Relaxed surfaces of Ta4BiNa (P4/nmm)

Miller indices refer to the conventional cell with roughly a = 3.4 Å, c = 22.7 Å. A slab's termination, or an adsorbate's site, needn't be the most stable one. Unless it was free, the lattice is the bulk crystal's, which may come from another functional.

A (001) slab (2 Bi, 2 Na and 8 Ta atoms), relaxed in r2SCAN:
12
Lattice="3.4296 0 0 0 3.4296 0 0 0 34.0989" pbc="T T F"
Na 2.572 2.572 7.597
Bi 0.857 0.857 9.886
Ta 2.572 2.572 11.638
Ta 0.857 0.857 13.098
Ta 2.572 2.572 14.679
Ta 0.857 0.857 16.269
Ta 2.572 2.572 17.83
Ta 0.857 0.857 19.42
Ta 2.572 2.572 21.001
Ta 0.857 0.857 22.461
Bi 2.572 2.572 24.213
Na 0.857 0.857 26.502

A (112) slab (10 Bi, 10 Na and 40 Ta atoms), relaxed in r2SCAN with the first 26 atoms held:
60
Lattice="4.8502 0 0 0 22.7901 0 0 0 28.464" pbc="T T F"
Ta 0 20.22 11.696
Ta 2.425 21.747 12.029
Na 0 11.088 12.189
Ta 0 0.522 12.37
Ta 2.425 2.069 12.706
Bi 2.425 13.426 12.698
Ta 0 3.48 13.014
Ta 0 15.181 13.081
Bi 2.425 5.235 13.396
Ta 2.425 16.593 13.388
Ta 0 18.139 13.725
Na 0 7.573 13.905
Ta 2.425 19.704 14.066
Ta 0 21.231 14.398
Na 2.425 10.572 14.559
Ta 2.425 0.006 14.739
Ta 0 1.553 15.076
Bi 0 12.91 15.068
Ta 2.425 2.964 15.383
Ta 2.425 14.665 15.45
Bi 0 4.719 15.766
Ta 0 16.076 15.758
Ta 2.425 17.623 16.094
Na 2.425 7.057 16.275
Ta 0 19.188 16.435
Ta 2.425 20.715 16.768
Na 0 13.588 6.672
Bi 2.425 15.511 7.087
Ta 0 16.485 8.415
Ta 2.425 17.858 8.809
Ta 0 19.247 9.119
Na 2.425 12.075 9.52
Ta 2.425 20.79 9.486
Ta 0 22.208 9.791
Bi 0 5.334 10.025
Ta 2.425 1.001 10.129
Bi 0 14.037 10.115
Ta 0 2.442 10.422
Ta 2.425 15.728 10.547
Ta 2.425 3.884 10.726
Na 2.425 7.439 10.773
Ta 0 17.15 11.046
Ta 2.425 18.693 11.44
Ta 0 22.242 17.024
Ta 2.425 0.995 17.418
Na 0 10.706 17.691
Ta 0 14.261 17.738
Ta 0 2.417 17.917
Ta 2.425 15.704 18.042
Bi 2.425 4.108 18.35
Ta 0 17.145 18.335
Bi 2.425 12.811 18.439
Ta 2.425 18.727 18.673
Na 0 6.07 18.945
Ta 0 20.145 18.978
Ta 2.425 21.688 19.345
Ta 0 0.287 19.655
Ta 2.425 1.66 20.049
Bi 0 2.634 21.377
Na 2.425 4.557 21.792

A (112) slab (16 Bi, 16 Na and 64 Ta atoms), relaxed in r2SCAN with the first 26 atoms held:
96
Lattice="4.8502 0 0 0 22.7901 0 0 0 35.5726" pbc="T T F"
Ta 2.425 2.964 15.383
Ta 2.425 14.665 15.45
Bi 0 4.719 15.766
Ta 0 16.076 15.758
Ta 2.425 17.623 16.094
Na 2.425 7.057 16.275
Ta 0 19.188 16.435
Ta 2.425 20.715 16.768
Na 0 10.056 16.928
Ta 0 22.28 17.109
Ta 2.425 1.036 17.446
Bi 2.425 12.394 17.437
Ta 0 2.448 17.753
Ta 0 14.149 17.82
Bi 2.425 4.203 18.135
Ta 2.425 15.56 18.127
Ta 0 17.107 18.464
Na 0 6.541 18.645
Ta 2.425 18.672 18.805
Ta 0 20.199 19.137
Na 2.425 9.54 19.298
Ta 2.425 21.764 19.478
Ta 0 0.52 19.815
Bi 0 11.878 19.807
Ta 2.425 1.932 20.123
Ta 2.425 13.633 20.189
Na 0 13.872 6.327
Bi 2.425 15.683 7.014
Ta 0 16.603 8.384
Ta 2.425 17.957 8.844
Na 2.425 12.376 8.904
Ta 0 19.305 9.251
Ta 2.425 20.795 9.652
Bi 0 5.158 9.831
Bi 0 14.092 9.95
Ta 0 22.153 9.955
Ta 2.425 0.89 10.222
Na 2.425 7.269 10.339
Ta 0 2.301 10.448
Ta 2.425 15.757 10.468
Ta 2.425 3.74 10.631
Ta 0 17.15 11.055
Ta 2.425 18.665 11.529
Na 0 11.26 11.715
Ta 0 20.185 11.931
Ta 2.425 21.706 12.26
Ta 0 0.468 12.542
Bi 2.425 13.468 12.543
Ta 2.425 2.039 12.762
Ta 0 3.553 12.883
Ta 0 15.104 12.967
Bi 2.425 5.266 13.177
Na 0 7.446 13.363
Ta 2.425 16.519 13.355
Ta 0 18.06 13.764
Ta 2.425 19.661 14.163
Na 2.425 10.592 14.358
Ta 0 21.22 14.506
Ta 2.425 0.046 14.813
Bi 0 12.915 15.019
Ta 0 1.603 15.1
Ta 0 14.993 20.472
Bi 0 3.682 20.553
Ta 2.425 16.551 20.76
Ta 0 18.167 21.067
Na 2.425 6.004 21.215
Ta 2.425 19.726 21.409
Ta 0 21.327 21.809
Ta 2.425 0.077 22.217
Na 0 9.15 22.21
Bi 2.425 11.33 22.396
Ta 0 1.493 22.606
Ta 0 13.044 22.689
Ta 2.425 14.558 22.81
Bi 2.425 3.128 23.03
Ta 0 16.129 23.031
Ta 2.425 17.681 23.313
Ta 0 19.202 23.642
Na 0 5.336 23.858
Ta 2.425 20.722 24.044
Ta 0 22.237 24.518
Ta 2.425 12.857 24.942
Ta 2.425 0.84 25.104
Ta 0 14.296 25.125
Na 2.425 9.328 25.233
Ta 2.425 15.707 25.351
Bi 0 2.504 25.623
Ta 0 17.234 25.617
Bi 0 11.438 25.742
Ta 2.425 18.592 25.921
Ta 0 20.082 26.321
Na 2.425 4.221 26.668
Ta 2.425 21.43 26.729
Ta 0 22.784 27.188
Bi 2.425 0.914 28.559
Na 0 2.725 29.246

A (111) slab (10 Bi, 10 Na and 40 Ta atoms), relaxed in r2SCAN with the first 22 atoms held:
60
Lattice="4.8502 0 0 2.4251 22.3997 0 0 0 26.6219" pbc="T T F"
Ta 2.425 1.713 11.158
Ta 4.85 3.286 11.329
Ta 2.425 4.722 11.486
Bi 4.85 6.508 11.68
Na 2.425 8.887 11.939
Na 4.85 11.938 12.272
Bi 2.425 14.317 12.531
Ta 4.85 16.102 12.725
Ta 2.425 17.538 12.882
Ta 4.85 19.112 13.053
Ta 2.425 20.704 13.226
Ta 4.85 22.258 13.396
Ta 4.85 1.45 13.569
Ta 2.425 3.024 13.74
Ta 4.85 4.46 13.897
Bi 2.425 6.245 14.091
Na 4.85 8.624 14.35
Na 2.425 11.675 14.683
Bi 4.85 14.054 14.942
Ta 2.425 15.839 15.136
Ta 4.85 17.276 15.292
Ta 2.425 18.849 15.464
Na 4.85 13.823 6.6
Bi 2.425 15.847 6.721
Ta 4.85 16.935 7.955
Ta 2.425 18.341 8.22
Bi 2.425 6.239 8.307
Ta 4.85 19.761 8.416
Ta 2.425 21.32 8.619
Ta 2.425 0.326 8.746
Na 4.85 8.391 8.83
Ta 4.85 1.937 8.9
Ta 2.425 3.407 9.015
Ta 4.85 4.874 9.164
Na 2.425 12.486 9.529
Bi 4.85 14.662 9.891
Ta 2.425 16.387 10.152
Ta 4.85 17.852 10.51
Ta 2.425 19.428 10.755
Ta 4.85 20.991 10.927
Ta 4.85 0.143 11.08
Ta 4.85 20.419 15.542
Ta 2.425 21.971 15.695
Ta 2.425 1.134 15.867
Ta 4.85 2.71 16.112
Ta 2.425 4.175 16.47
Bi 4.85 5.9 16.731
Na 2.425 8.076 17.093
Ta 4.85 15.688 17.458
Ta 2.425 17.155 17.607
Ta 4.85 18.625 17.722
Na 4.85 12.171 17.792
Ta 2.425 20.236 17.876
Ta 4.85 21.641 18.003
Ta 4.85 0.801 18.206
Bi 2.425 14.322 18.315
Ta 2.425 2.22 18.402
Ta 4.85 3.627 18.667
Bi 2.425 4.715 19.901
Na 4.85 6.738 20.022

A (101) slab (8 Bi, 8 Na and 32 Ta atoms), relaxed in r2SCAN with the first 18 atoms held:
48
Lattice="3.4296 0 0 0 22.5306 0 0 0 28.4109" pbc="T T F"
Ta 0.857 22.128 11.782
Ta 0.857 2.745 12.267
Bi 2.572 13.972 12.261
Bi 0.857 5.948 12.76
Ta 2.572 17.175 12.754
Ta 2.572 20.322 13.239
Na 0.857 11.346 13.592
Ta 2.572 0.92 13.721
Ta 2.572 3.912 14.182
Ta 0.857 15.486 14.229
Ta 0.857 18.479 14.69
Na 2.572 8.052 14.819
Ta 0.857 21.606 15.172
Ta 0.857 2.223 15.657
Bi 2.572 13.45 15.651
Bi 0.857 5.426 16.15
Ta 2.572 16.653 16.144
Ta 2.572 19.8 16.629
Ta 0.857 17.063 7.464
Na 2.572 8.784 7.914
Ta 0.857 19.626 8.113
Bi 2.572 14.807 8.384
Bi 0.857 6.03 8.635
Ta 0.857 0.014 8.69
Ta 0.857 3.139 9.15
Ta 2.572 17.763 9.436
Na 0.857 12.216 9.785
Ta 2.572 20.811 9.963
Ta 2.572 1.4 10.394
Ta 2.572 4.544 10.704
Ta 0.857 15.934 10.772
Na 2.572 8.207 11.057
Ta 0.857 18.978 11.375
Ta 2.572 0.421 17.036
Na 0.857 11.191 17.354
Ta 2.572 3.464 17.639
Ta 0.857 14.854 17.707
Ta 0.857 17.998 18.017
Ta 0.857 21.118 18.448
Na 2.572 7.182 18.626
Ta 0.857 1.635 18.975
Ta 2.572 16.259 19.26
Ta 2.572 19.384 19.721
Bi 2.572 13.368 19.776
Bi 0.857 4.592 20.027
Ta 2.572 22.303 20.298
Na 0.857 10.614 20.497
Ta 2.572 2.335 20.947

A (101) slab (12 Bi, 12 Na and 48 Ta atoms), relaxed in r2SCAN with the first 18 atoms held:
72
Lattice="3.4296 0 0 0 22.5306 0 0 0 35.1902" pbc="T T F"
Ta 0.857 21.606 15.172
Ta 0.857 2.223 15.657
Bi 2.572 13.45 15.651
Bi 0.857 5.426 16.15
Ta 2.572 16.653 16.144
Ta 2.572 19.8 16.629
Na 0.857 10.824 16.981
Ta 2.572 0.397 17.11
Ta 2.572 3.39 17.571
Ta 0.857 14.964 17.619
Ta 0.857 17.957 18.08
Na 2.572 7.53 18.209
Ta 0.857 21.084 18.561
Ta 0.857 1.701 19.046
Bi 2.572 12.928 19.04
Bi 0.857 4.904 19.539
Ta 2.572 16.131 19.534
Ta 2.572 19.278 20.018
Ta 0.857 17.211 7.461
Na 2.572 8.704 7.691
Ta 0.857 19.745 8.21
Bi 2.572 14.91 8.258
Bi 0.857 5.963 8.501
Ta 0.857 0.026 8.797
Ta 0.857 3.091 9.166
Na 0.857 12.226 9.532
Ta 2.572 17.825 9.461
Ta 2.572 20.837 10.119
Ta 2.572 1.411 10.502
Ta 2.572 4.573 10.637
Ta 0.857 15.928 10.688
Na 2.572 8.262 10.859
Ta 0.857 18.947 11.46
Ta 0.857 22.144 11.952
Bi 2.572 13.922 12.065
Ta 0.857 2.84 12.298
Bi 0.857 6.037 12.606
Ta 2.572 17.069 12.731
Na 0.857 11.386 13.391
Ta 2.572 20.277 13.369
Ta 2.572 0.977 13.788
Ta 2.572 4.025 14.138
Ta 0.857 15.41 14.17
Na 2.572 8.045 14.677
Ta 0.857 18.417 14.711
Na 0.857 10.309 20.513
Ta 2.572 22.468 20.479
Ta 2.572 2.944 21.02
Ta 0.857 14.329 21.053
Ta 0.857 17.377 21.402
Na 2.572 6.968 21.799
Ta 0.857 20.607 21.821
Ta 0.857 1.285 22.459
Bi 2.572 12.317 22.584
Ta 2.572 15.515 22.893
Bi 0.857 4.432 23.125
Ta 2.572 18.74 23.238
Ta 2.572 21.938 23.73
Na 0.857 10.092 24.331
Ta 2.572 2.426 24.503
Ta 0.857 13.781 24.554
Ta 0.857 16.943 24.688
Ta 0.857 20.048 25.071
Ta 0.857 0.529 25.729
Na 2.572 6.128 25.658
Ta 2.572 15.263 26.024
Ta 2.572 18.328 26.393
Bi 2.572 12.391 26.689
Bi 0.857 3.444 26.932
Ta 2.572 21.139 26.98
Na 0.857 9.651 27.499
Ta 2.572 1.143 27.729

A (102) slab (8 Bi, 8 Na and 32 Ta atoms), relaxed in r2SCAN with the first 22 atoms held:
48
Lattice="3.4296 0 0 0 23.3005 0 0 0 29.5572" pbc="T T F"
Bi 2.572 12.627 11.838
Ta 2.572 2.394 12.274
Ta 0.857 20.766 12.55
Na 0.857 9.836 12.772
Ta 2.572 15.724 12.792
Ta 0.857 0.509 13.488
Na 2.572 6.398 13.507
Ta 2.572 18.768 13.729
Ta 0.857 13.839 14.005
Bi 0.857 3.606 14.442
Ta 2.572 21.792 14.661
Ta 0.857 16.732 14.897
Bi 2.572 11.618 15.115
Ta 2.572 1.385 15.552
Ta 0.857 19.757 15.828
Na 0.857 8.826 16.05
Ta 2.572 14.715 16.069
Na 2.572 5.388 16.785
Ta 0.857 22.8 16.765
Ta 2.572 17.758 17.007
Ta 0.857 12.829 17.283
Bi 0.857 2.596 17.719
Ta 0.857 16.37 7.542
Bi 2.572 14.007 8.126
Ta 0.857 18.817 8.552
Na 0.857 11.356 9.295
Ta 0.857 21.606 9.526
Ta 2.572 16.788 9.592
Na 2.572 7.125 10.177
Ta 0.857 1.327 10.459
Bi 0.857 4.243 10.47
Ta 2.572 19.719 10.559
Ta 0.857 14.791 10.651
Ta 2.572 22.726 11.42
Ta 0.857 17.705 11.69
Ta 2.572 20.819 17.867
Ta 0.857 15.798 18.137
Ta 2.572 0.433 18.906
Ta 0.857 18.805 18.998
Bi 2.572 10.98 19.087
Ta 2.572 13.896 19.098
Na 0.857 8.098 19.381
Ta 2.572 16.919 20.032
Ta 0.857 21.736 19.965
Na 2.572 3.868 20.262
Ta 2.572 19.707 21.005
Bi 0.857 1.217 21.431
Ta 2.572 22.154 22.015

A (102) slab (12 Bi, 12 Na and 48 Ta atoms), relaxed in r2SCAN with the first 22 atoms held:
72
Lattice="3.4296 0 0 0 23.3005 0 0 0 36.1125" pbc="T T F"
Bi 2.572 11.618 15.115
Ta 2.572 1.385 15.552
Ta 0.857 19.757 15.828
Na 0.857 8.826 16.05
Ta 2.572 14.715 16.069
Na 2.572 5.388 16.785
Ta 0.857 22.8 16.765
Ta 2.572 17.758 17.007
Ta 0.857 12.829 17.283
Bi 0.857 2.596 17.719
Ta 2.572 20.782 17.938
Ta 0.857 15.723 18.174
Bi 2.572 10.608 18.393
Ta 2.572 0.375 18.83
Ta 0.857 18.747 19.106
Na 0.857 7.816 19.327
Ta 2.572 13.705 19.347
Ta 0.857 21.79 20.043
Na 2.572 4.378 20.063
Ta 2.572 16.748 20.284
Ta 0.857 11.82 20.561
Bi 0.857 1.587 20.997
Ta 0.857 16.5 7.558
Bi 2.572 14.111 8.028
Ta 0.857 18.909 8.653
Na 0.857 11.38 9.071
Ta 2.572 16.833 9.623
Ta 0.857 21.617 9.638
Na 2.572 7.251 9.78
Bi 0.857 4.282 10.31
Ta 0.857 1.32 10.481
Ta 0.857 14.791 10.58
Ta 2.572 19.722 10.696
Ta 2.572 22.74 11.52
Bi 2.572 12.606 11.672
Ta 0.857 17.662 11.76
Ta 2.572 2.541 12.173
Na 0.857 9.818 12.524
Ta 0.857 20.745 12.694
Ta 2.572 15.629 12.759
Na 2.572 6.124 12.924
Ta 0.857 0.563 13.517
Ta 2.572 18.706 13.844
Ta 0.857 13.786 13.949
Bi 0.857 3.657 14.358
Ta 2.572 21.812 14.718
Ta 0.857 16.674 14.91
Ta 2.572 19.831 21.203
Ta 0.857 14.693 21.395
Bi 2.572 9.547 21.754
Ta 2.572 22.719 22.163
Ta 0.857 17.799 22.269
Ta 2.572 12.642 22.596
Na 0.857 7.08 23.188
Ta 2.572 15.76 23.418
Ta 0.857 20.876 23.354
Na 2.572 3.387 23.588
Ta 0.857 10.663 23.94
Bi 0.857 0.598 24.441
Ta 2.572 18.843 24.352
Ta 0.857 13.765 24.592
Ta 0.857 16.783 25.417
Ta 2.572 21.714 25.532
Ta 2.572 11.884 25.632
Bi 2.572 8.922 25.803
Na 0.857 5.954 26.333
Ta 2.572 14.888 26.474
Ta 0.857 19.672 26.49
Na 2.572 1.825 27.041
Ta 2.572 17.596 27.459
Bi 0.857 22.394 28.084
Ta 2.572 20.004 28.554
